Relaxed structures: P63/mmc Ru(0001) on Aea2 Si2CN4(100)

5 cells of Ru(0001) on 1 of Si2CN4(100), with [1-100] along [001]; the film is strained by +3.4% and +3.3% in the plane and −1.5% along its normal. The learned potential PET-MAD placed the film on the substrate, for up to three pairs of terminations. DFT then relaxed up to 6 Å on each side of the interface, with the rest of the substrate held and the rest of the film rigid, and the same atoms of each slab alone.

The interface (C7N28Ru30Si14), relaxed in r2SCAN+rVV10:
79
Lattice="4.8351 0 0 2.4176 6.9684 0 0 0 43.2" pbc="T T F"
N 4.102 2.68 6.713
N 1.886 0.836 7.138
Si 2.612 2.332 7.207
N 4.683 5.425 7.2
C 4.548 6.603 7.169
Si 4.814 3.79 7.729
N 1.663 3.497 8.005
N 4.098 3.741 9.345
Si 2.419 4.102 9.464
N 2.147 5.763 9.647
C 7.036 6.93 9.946
N 4.607 1.131 10.232
Si 4.84 2.788 10.572
N 1.672 3.189 10.731
N 4.098 3.167 12.083
Si 2.423 2.816 12.237
N 2.144 1.196 12.621
C 2.175 0 12.763
N 4.561 5.772 12.904
Si 4.841 4.153 13.288
N 1.681 3.801 13.443
N 4.098 3.801 14.806
Si 2.423 4.153 14.96
N 2.144 5.772 15.345
C 4.593 0 15.486
N 4.561 1.196 15.627
Si 4.841 2.816 16.012
N 1.681 3.167 16.166
N 4.098 3.167 17.529
Si 2.423 2.816 17.684
N 2.144 1.196 18.068
C 2.175 0 18.209
N 4.561 5.772 18.351
Si 4.841 4.153 18.735
N 1.681 3.801 18.89
N 4.086 3.776 20.24
Si 2.418 4.178 20.398
N 2.18 5.827 20.753
C 4.587 0.027 21.05
N 4.522 1.193 21.372
Si 4.814 2.868 21.517
N 1.668 3.191 21.606
N 4.055 3.433 22.965
Si 2.378 3.169 23.181
N 4.331 6.136 23.838
C 2.022 0.378 23.918
N 2.05 1.615 23.96
N 1.659 4.372 24.114
Si 4.798 4.425 24.201
Ru 4.328 0.472 26.234
Ru 1.918 1.78 26.193
Ru 4.296 3.21 26.225
Ru 1.925 4.531 26.166
Ru 4.277 6.026 26.153
Ru 2.722 0.399 28.196
Ru 5.131 1.785 28.229
Ru 2.688 3.183 28.21
Ru 5.128 4.593 28.177
Ru 2.701 5.981 28.175
Ru 4.307 0.385 30.302
Ru 1.899 1.784 30.296
Ru 4.311 3.191 30.282
Ru 1.892 4.588 30.29
Ru 4.303 5.966 30.275
Ru 2.716 0.396 32.387
Ru 5.133 1.79 32.387
Ru 2.716 3.183 32.387
Ru 5.133 4.577 32.387
Ru 2.716 5.971 32.387
Ru 4.325 0.397 34.505
Ru 1.908 1.79 34.505
Ru 4.325 3.184 34.505
Ru 1.908 4.578 34.505
Ru 4.325 5.971 34.505
Ru 2.716 0.397 36.518
Ru 5.133 1.791 36.518
Ru 2.716 3.185 36.518
Ru 5.133 4.579 36.518
Ru 2.716 5.972 36.518

The strained slab of P63/mmc Ru(0001) alone (Ru30), relaxed in r2SCAN+rVV10:
30
Lattice="4.8351 0 0 2.4176 6.9684 0 0 0 24" pbc="T T F"
Ru 4.26 0.375 6.856
Ru 1.842 1.769 6.856
Ru 4.26 3.163 6.856
Ru 1.842 4.556 6.856
Ru 4.26 5.95 6.856
Ru 2.659 0.378 8.844
Ru 5.076 1.772 8.844
Ru 2.659 3.166 8.844
Ru 5.076 4.559 8.844
Ru 2.659 5.953 8.844
Ru 4.257 0.37 10.945
Ru 1.84 1.764 10.945
Ru 4.257 3.158 10.945
Ru 1.84 4.552 10.945
Ru 4.257 5.945 10.945
Ru 2.664 0.375 13.038
Ru 5.082 1.768 13.038
Ru 2.664 3.162 13.038
Ru 5.082 4.556 13.038
Ru 2.664 5.95 13.038
Ru 4.274 0.376 15.156
Ru 1.856 1.769 15.156
Ru 4.274 3.163 15.156
Ru 1.856 4.556 15.156
Ru 4.274 5.95 15.156
Ru 2.665 0.376 17.169
Ru 5.082 1.77 17.169
Ru 2.665 3.164 17.169
Ru 5.082 4.557 17.169
Ru 2.665 5.951 17.169
